Relaxed structures: P21/m TiS3(001) on Fm-3m CaF2(111)

4 cells of TiS3(001) on 5 of CaF2(111), with [010] along [1-21]; the film is strained by −2.3% and −3.8% in the plane and +1.8% along its normal. The learned potential PET-MAD placed the film on the substrate, for up to three pairs of terminations. DFT then relaxed up to 6 Å on each side of the interface, with the rest of the substrate held and the rest of the film rigid, and the same atoms of each slab alone.

The interface (30 Ca, 60 F, 72 S and 24 Ti atoms), relaxed in r2SCAN+rVV10:
186
Lattice="0 6.6465 0 -9.5934 -3.3233 0 0 0 57.6" pbc="T T F"
F -9.589 -3.321 7.094
F -7.67 0.002 7.094
F -3.833 0.002 7.094
F -5.752 3.325 7.094
F -1.914 3.325 7.094
Ca -7.673 -2.217 7.903
Ca -9.591 1.106 7.903
Ca -5.754 1.106 7.903
Ca -1.917 1.106 7.903
Ca -3.835 4.429 7.903
F -9.589 -1.108 8.694
F -5.752 -1.108 8.694
F -7.67 2.216 8.694
F -3.833 2.216 8.694
F -1.914 5.539 8.694
F -7.674 -2.216 10.236
F -5.756 1.107 10.236
F -1.918 1.107 10.236
F -3.837 4.43 10.236
F 0 4.43 10.236
Ca -5.76 -1.108 11.02
Ca -7.678 2.215 11.02
Ca -3.841 2.215 11.02
Ca -0.004 2.215 11.02
Ca -1.922 5.538 11.02
F -7.675 -0.002 11.808
F -3.837 -0.002 11.808
F -5.756 3.322 11.808
F -1.919 3.322 11.808
F 0 6.645 11.808
F -5.756 -1.108 13.38
F -7.675 2.215 13.38
F -3.837 2.216 13.38
F 0 2.215 13.38
F -1.919 5.539 13.38
Ca -7.675 0 14.163
Ca -3.837 0 14.163
Ca 0 0 14.163
Ca -5.756 3.323 14.163
Ca -1.919 3.323 14.163
F -7.675 -2.216 14.946
F -5.756 1.108 14.946
F -1.919 1.108 14.946
F -3.837 4.431 14.946
F 0 4.431 14.946
F -7.675 0 16.513
F -3.837 0 16.513
F 0 0 16.513
F -5.756 3.323 16.513
F -1.919 3.323 16.513
Ca -7.675 -2.216 17.296
Ca -5.756 1.108 17.296
Ca -1.919 1.108 17.296
Ca -3.837 4.431 17.296
Ca 0 4.431 17.296
F -5.756 -1.108 18.079
F -7.675 2.215 18.079
F -3.837 2.216 18.079
F 0 2.215 18.079
F -1.919 5.539 18.079
F -7.675 -2.215 19.646
F -5.756 1.109 19.646
F -1.92 1.109 19.646
F -3.837 4.432 19.646
F -0.001 4.431 19.646
Ca -5.757 -1.107 20.422
Ca -7.675 2.217 20.422
Ca -3.838 2.218 20.423
Ca -0.001 2.217 20.423
Ca -1.919 5.539 20.422
F -7.674 0.001 21.21
F -3.838 0.002 21.212
F -0.002 0.001 21.21
F -5.756 3.325 21.213
F -1.92 3.325 21.214
F -5.757 -1.106 22.756
F -7.675 2.218 22.754
F -3.838 2.219 22.76
F -0.001 2.218 22.755
F -1.92 5.541 22.757
Ca -7.67 0.003 23.535
Ca -3.837 0.003 23.531
Ca -0.006 0.003 23.534
Ca -5.76 3.324 23.541
Ca -1.918 3.324 23.542
F -7.684 -2.215 24.32
F -9.585 1.11 24.32
F -5.758 1.113 24.327
F -1.918 1.115 24.329
F -3.84 4.44 24.321
S -7.718 -0.442 26.93
S -4.938 2.867 26.949
S -0.131 6.205 26.933
S -4.944 -0.475 26.974
S -2.91 -0.471 26.961
S -7.694 2.846 26.99
S -2.909 2.862 26.954
S -0.153 2.851 26.989
Ti -8.712 -2.123 28.476
Ti -8.728 1.2 28.477
Ti -3.925 1.196 28.473
Ti -3.922 4.52 28.477
S -6.321 -2.123 29.409
S -6.323 1.197 29.409
S -1.525 1.197 29.409
S -1.527 4.524 29.409
S -8.716 -0.461 30.278
S -3.923 -0.461 30.277
S -8.724 2.863 30.278
S -3.924 2.857 30.277
Ti -6.322 -0.461 31.207
Ti -1.525 -0.461 31.207
Ti -6.322 2.862 31.207
Ti -1.525 2.862 31.207
S -7.331 -2.161 32.738
S -7.331 1.163 32.738
S -5.304 1.23 32.725
S -2.534 1.163 32.738
S -0.508 1.23 32.725
S -2.534 4.486 32.738
S -5.304 4.554 32.725
S -0.508 4.554 32.725
S -8.81 -0.431 35.827
S -4.014 -0.431 35.827
S -8.81 2.892 35.827
S -4.014 2.892 35.827
S -6.039 -0.477 35.853
S -6.039 2.847 35.853
S -1.242 2.847 35.853
S -1.242 6.17 35.853
Ti -5.017 1.207 37.363
Ti -0.22 1.207 37.363
Ti -5.017 4.53 37.363
Ti -0.22 4.53 37.363
S -7.416 -2.123 38.3
S -7.416 1.2 38.3
S -2.62 1.2 38.3
S -2.62 4.523 38.3
S -5.019 -0.454 39.166
S -5.019 2.869 39.166
S -0.222 2.869 39.166
S -0.222 6.192 39.166
Ti -7.415 -0.461 40.104
Ti -2.619 -0.461 40.104
Ti -7.415 2.862 40.104
Ti -2.619 2.862 40.104
S -8.424 -2.161 41.635
S -6.398 -2.093 41.622
S -8.424 1.163 41.635
S -6.398 1.23 41.622
S -3.627 1.163 41.635
S -1.601 1.23 41.622
S -3.627 4.486 41.635
S -1.601 4.554 41.622
S -5.107 -0.431 44.723
S -5.107 2.892 44.723
S -0.31 2.892 44.723
S -0.31 6.216 44.723
S -7.132 -0.477 44.75
S -2.336 -0.477 44.75
S -7.132 2.847 44.75
S -2.336 2.847 44.75
Ti -6.11 -2.117 46.26
Ti -6.11 1.207 46.26
Ti -1.314 1.207 46.26
Ti -1.314 4.53 46.26
S -8.509 -2.114 47.193
S -8.509 1.209 47.193
S -3.712 1.209 47.193
S -3.712 4.532 47.193
S -6.111 -0.454 48.049
S -1.314 -0.454 48.049
S -6.111 2.87 48.049
S -1.314 2.87 48.049
Ti -8.508 -0.454 48.987
Ti -3.712 -0.454 48.987
Ti -8.508 2.869 48.987
Ti -3.712 2.869 48.987
S -9.524 -2.135 50.503
S -7.499 -2.094 50.506
S -9.524 1.188 50.503
S -7.499 1.229 50.506
S -4.727 1.189 50.503
S -2.702 1.229 50.506
S -4.727 4.512 50.503
S -2.702 4.552 50.506

The strained slab of P21/m TiS3(001) alone (72 S and 24 Ti atoms), relaxed in r2SCAN+rVV10:
96
Lattice="0 6.6465 0 -9.5934 -3.3233 0 0 0 38.4" pbc="T T F"
S -7.707 -0.463 7.422
S -4.94 -0.453 7.426
S -2.909 -0.463 7.421
S -7.707 2.86 7.421
S -4.94 2.871 7.427
S -2.909 2.86 7.421
S -0.144 2.87 7.427
S -0.145 6.194 7.428
Ti -8.72 -2.119 8.944
Ti -8.72 1.204 8.944
Ti -3.923 1.204 8.944
Ti -3.922 4.527 8.944
S -6.321 -2.12 9.876
S -6.321 1.203 9.876
S -1.525 1.203 9.876
S -1.525 4.527 9.876
S -8.719 -0.458 10.745
S -3.922 -0.458 10.745
S -8.719 2.865 10.745
S -3.922 2.865 10.744
Ti -6.321 -0.457 11.675
Ti -1.524 -0.457 11.675
Ti -6.321 2.867 11.675
Ti -1.524 2.867 11.675
S -7.33 -2.156 13.206
S -7.33 1.167 13.206
S -5.303 1.235 13.193
S -2.533 1.167 13.206
S -0.507 1.235 13.193
S -2.533 4.491 13.206
S -5.303 4.558 13.193
S -0.507 4.559 13.193
S -6.038 -0.472 16.321
S -8.809 -0.426 16.294
S -4.013 -0.426 16.294
S -8.809 2.897 16.294
S -6.038 2.851 16.321
S -4.013 2.897 16.294
S -1.242 2.851 16.321
S -1.242 6.175 16.321
Ti -5.016 1.211 17.831
Ti -0.219 1.211 17.831
Ti -5.016 4.535 17.831
Ti -0.219 4.535 17.831
S -7.415 -2.119 18.768
S -7.415 1.205 18.768
S -2.619 1.205 18.768
S -2.619 4.528 18.768
S -5.018 -0.45 19.634
S -5.018 2.874 19.634
S -0.221 2.874 19.634
S -0.221 6.197 19.634
Ti -7.415 -0.457 20.572
Ti -2.618 -0.457 20.572
Ti -7.415 2.867 20.572
Ti -2.618 2.867 20.572
S -8.423 -2.156 22.103
S -6.397 -2.088 22.09
S -8.423 1.167 22.103
S -6.397 1.235 22.09
S -3.626 1.167 22.103
S -1.6 1.235 22.09
S -3.626 4.491 22.103
S -1.6 4.559 22.09
S -7.131 -0.472 25.218
S -2.335 -0.472 25.218
S -5.106 -0.426 25.191
S -7.131 2.851 25.218
S -5.106 2.897 25.191
S -2.335 2.851 25.218
S -0.309 2.897 25.191
S -0.309 6.22 25.191
Ti -6.109 -2.112 26.728
Ti -6.109 1.211 26.728
Ti -1.313 1.211 26.728
Ti -1.313 4.535 26.728
S -8.508 -2.109 27.661
S -8.508 1.214 27.661
S -3.711 1.214 27.661
S -3.711 4.537 27.661
S -6.11 -0.449 28.516
S -1.313 -0.449 28.516
S -6.11 2.874 28.516
S -1.313 2.874 28.516
Ti -8.507 -0.449 29.454
Ti -3.711 -0.449 29.454
Ti -8.507 2.874 29.454
Ti -3.711 2.874 29.454
S -9.523 -2.13 30.971
S -7.498 -2.09 30.974
S -9.523 1.193 30.971
S -7.498 1.234 30.974
S -4.726 1.193 30.971
S -2.701 1.234 30.974
S -4.726 4.517 30.971
S -2.701 4.557 30.974
